Relaxed structures from a DFT study of these cases:
- an inhibitor layer of acetic acid (bound by AcOH + OH* → C2H3O2* + H2O) on amorphous TiO2 with 4.1 OH per nm²
- a full inhibitor layer of acetic acid (bound by AcOH + OH* → C2H3O2* + H2O) on amorphous TiO2 with 4.1 OH per nm²

They can include metastable forms and reference structures, such as a clean host or a free molecule. Learned potentials proposed many of the starting structures, and made any amorphous part.

A slab (H6O75Ti36), relaxed in r2SCAN+rVV10 with the first 47 atoms held:
117
Lattice="13 0 0 -6.5 11.2583 0 0 0 30" pbc="T T F"
O 7.145 3.862 6
O -3.152 5.491 6.403
O 4.19 3.112 6.476
O 3.922 0.177 6.751
Ti 8.773 4.061 6.781
O -2.293 8.465 6.923
O 9.6 2.466 7.042
Ti 5.65 3.967 7.07
Ti -2.344 6.75 7.475
Ti 3.905 1.723 7.724
O 5.365 5.664 7.66
Ti -2.189 10.043 7.885
O -0.652 6.258 7.987
Ti 9.406 1.253 8.396
O 8.118 4.448 8.43
O 4.618 8.38 8.356
O 4.009 11.092 8.418
O 5.609 2.754 8.466
O 7.615 0.843 8.588
O 2.293 1.978 8.579
O -0.467 9.516 8.633
O -3.709 9.711 8.83
Ti 5.281 6.845 9.042
O 4.681 0.531 9.054
O -3.212 6.684 9.059
O 7.301 7.459 9.077
O 1.489 4.777 9.332
O 6.505 10.214 9.357
Ti 4.756 9.804 9.48
Ti 6.247 1.338 9.596
Ti 8.244 5.801 9.605
Ti 0.101 5.889 9.558
Ti -5.105 9.102 9.731
O 9.809 2.031 9.945
O 3.756 6.204 9.909
Ti 1.299 1.832 10.098
Ti 0.307 9.35 10.187
O 2.165 9.78 10.227
O -0.526 1.768 10.281
O 6.402 5.481 10.282
O 0.693 7.411 10.531
Ti 2.87 4.807 10.566
O -1.097 5.112 10.661
O 4.293 3.589 10.766
O 5.373 8.192 10.752
O -0.17 11.157 10.923
O 1.778 0.325 10.963
O 6.781 2.57 11.073
Ti 10.989 1.424 11.196
O 8.903 5.039 11.156
O 1.807 3.08 11.344
O -1.385 8.983 11.265
O 4.386 10.725 11.274
Ti 5.808 4.258 11.444
O -4.391 8.755 11.433
Ti -2.453 4.949 11.837
Ti 2.66 10.131 11.959
O 10.703 3.055 12.147
O 1.959 5.519 12.099
O 8.766 0.722 12.161
Ti 1.508 7.296 12.298
Ti -2.829 8.578 12.326
O 4.685 5.588 12.364
Ti 5.071 7.502 12.361
O 3.123 8.13 12.36
O 0.93 9.357 12.429
O -2.44 6.764 12.528
Ti -0.753 10.431 12.618
Ti 2.147 0.087 12.73
Ti 7.454 1.848 12.684
O -2.698 10.618 12.716
O 6.797 6.988 12.993
O 11.912 1.182 13.089
Ti 1.872 3.392 13.216
O 6.337 3.896 13.316
O 6.25 0.75 13.465
O 5.456 8.987 13.454
O 2.159 1.645 13.592
O -5.586 10.342 13.621
O -2.223 4.746 13.792
Ti -1.457 2.999 13.882
O 0.258 3.674 13.949
O 0.497 6.901 13.862
O -1.181 9.146 13.938
Ti 5.405 10.801 13.918
H 0.255 5.968 13.979
Ti 7.325 8.367 14.003
O 3.474 10.485 14.022
O 8.38 2.606 14.131
O -3.776 8.182 14.06
O 3.253 4.034 14.217
Ti 4.782 4.955 14.192
Ti -2.926 6.436 14.427
O 4.386 6.696 14.659
H 7.069 0.369 15.022
O 8.525 5.622 15.012
Ti 7.495 4.162 15.057
Ti -0.395 8.29 15.307
O 10.782 2.404 15.379
O 1.377 8.873 15.405
O -1.632 6.855 15.546
O 7.857 0.344 15.594
Ti 2.694 10.045 15.643
O 5.88 4.668 15.681
O 6.735 8.145 15.695
O 5.782 11.109 15.663
Ti 9.057 1.87 15.803
Ti 5.026 7.569 16.14
H 6.274 10.417 16.128
O 3.975 8.991 16.433
O 8.176 3.211 16.538
O 9.82 0.345 16.826
O -0.929 9.156 16.806
H 10.791 0.328 16.867
H -1.758 8.965 17.256
H 5.375 5.657 17.533
O 5.015 6.552 17.621

A slab (C10H16O80Ti36), relaxed in r2SCAN+rVV10 with the first 47 atoms held:
142
Lattice="13 0 0 -6.5 11.2583 0 0 0 30" pbc="T T F"
O 7.145 3.862 6
O -3.152 5.491 6.403
O 4.19 3.112 6.476
O 3.922 0.177 6.751
Ti 8.773 4.061 6.781
O -2.293 8.465 6.923
O 9.6 2.466 7.042
Ti 5.65 3.967 7.07
Ti -2.344 6.75 7.475
Ti 3.905 1.723 7.724
O 5.365 5.664 7.66
Ti -2.189 10.043 7.885
O -0.652 6.258 7.987
Ti 9.406 1.253 8.396
O 8.118 4.448 8.43
O 4.618 8.38 8.356
O 4.009 11.092 8.418
O 5.609 2.754 8.466
O 7.615 0.843 8.588
O 2.293 1.978 8.579
O -0.467 9.516 8.633
O -3.709 9.711 8.83
Ti 5.281 6.845 9.042
O 4.681 0.531 9.054
O -3.212 6.684 9.059
O 7.301 7.459 9.077
O 1.489 4.777 9.332
O 6.505 10.214 9.357
Ti 4.756 9.804 9.48
Ti 6.247 1.338 9.596
Ti 8.244 5.801 9.605
Ti 0.101 5.889 9.558
Ti -5.105 9.102 9.731
O 9.809 2.031 9.945
O 3.756 6.204 9.909
Ti 1.299 1.832 10.098
Ti 0.307 9.35 10.187
O 2.165 9.78 10.227
O -0.526 1.768 10.281
O 6.402 5.481 10.282
O 0.693 7.411 10.531
Ti 2.87 4.807 10.566
O -1.097 5.112 10.661
O 4.293 3.589 10.766
O 5.373 8.192 10.752
O -0.17 11.157 10.923
O 1.778 0.325 10.963
O 8.953 4.971 11.125
Ti 10.961 1.423 11.194
O 6.764 2.583 11.181
O 4.351 10.741 11.241
O 1.827 3.091 11.313
O -1.357 8.939 11.3
Ti 5.791 4.271 11.45
O -4.36 8.711 11.394
Ti -2.414 4.835 11.858
Ti 2.641 10.225 11.93
O 1.96 5.511 12.095
O 8.823 0.801 12.211
O 10.855 2.941 12.256
O 4.697 5.743 12.29
Ti 1.565 7.328 12.273
O 3.154 8.163 12.346
Ti -2.832 8.534 12.293
O 0.929 9.331 12.337
Ti 5.169 7.674 12.422
O -2.457 6.702 12.497
Ti 2.318 0.196 12.731
Ti -0.677 10.369 12.68
Ti 7.474 1.861 12.794
O -2.583 10.538 12.787
O 6.857 7.228 12.976
Ti 1.828 3.507 13.169
O 6.113 4.039 13.406
O 6.309 0.702 13.48
O 5.535 9.296 13.504
O 11.441 0.946 13.603
O 2.3 1.783 13.584
O 0.176 3.717 13.701
O -5.181 10.391 13.7
O -2.272 4.688 13.791
O -3.71 8.166 14.044
Ti 7.447 8.577 14.036
O 3.021 10.066 13.979
Ti -1.431 2.843 14.12
Ti 4.633 5.158 14.066
O 1.238 7.36 14.106
O -0.898 9.055 14.109
O 8.189 2.718 14.301
O 3.121 4.286 14.283
Ti -3.005 6.32 14.334
O 4.261 7.052 14.357
Ti 4.771 10.649 14.53
O 8.375 5.617 14.801
Ti 2.925 8.379 14.817
Ti 7.203 4.294 15.139
Ti -0.269 7.863 15.279
O 0.003 2.031 15.547
O -1.705 6.811 15.493
O 10.559 2.866 15.607
O 5.726 5.456 15.62
H 4.06 1.041 15.658
O 5.826 2.759 15.732
O 6.869 8.081 15.716
O 6.188 11.083 15.802
O 4.289 8.982 15.897
H -1.342 10.904 15.853
C 0.33 0.921 15.996
O 1.407 9.176 15.981
O 10.076 0.3 16.139
C 6.068 1.572 16.057
Ti 8.915 2.285 16.106
C 4.908 0.641 16.209
Ti 5.315 7.343 16.153
O 7.243 1.114 16.284
O 2.901 6.921 16.398
H -4.37 11.199 16.533
O 0.731 6.486 16.575
O 8.101 3.73 16.678
H 2.138 1.709 16.824
C 1.93 6.185 16.777
C 1.545 0.8 16.862
O -0.465 8.93 17.031
C 0.74 9.293 17.072
H 1.527 4.159 17.247
H 4.647 0.565 17.268
H 3.267 4.602 17.325
C 10.206 0.508 17.391
C 2.248 4.926 17.523
H 1.237 0.604 17.892
O 9.538 1.465 17.887
H 4.835 10.002 17.871
O 5.335 7.152 17.963
C 1.365 9.798 18.312
H 1.409 10.888 18.252
C 4.597 10.976 18.284
H 12.022 0.284 18.413
H 6.155 6.963 18.428
H 2.38 9.409 18.386
H 2.143 5.123 18.593
H 0.769 9.509 19.174
H 4.131 10.902 19.266
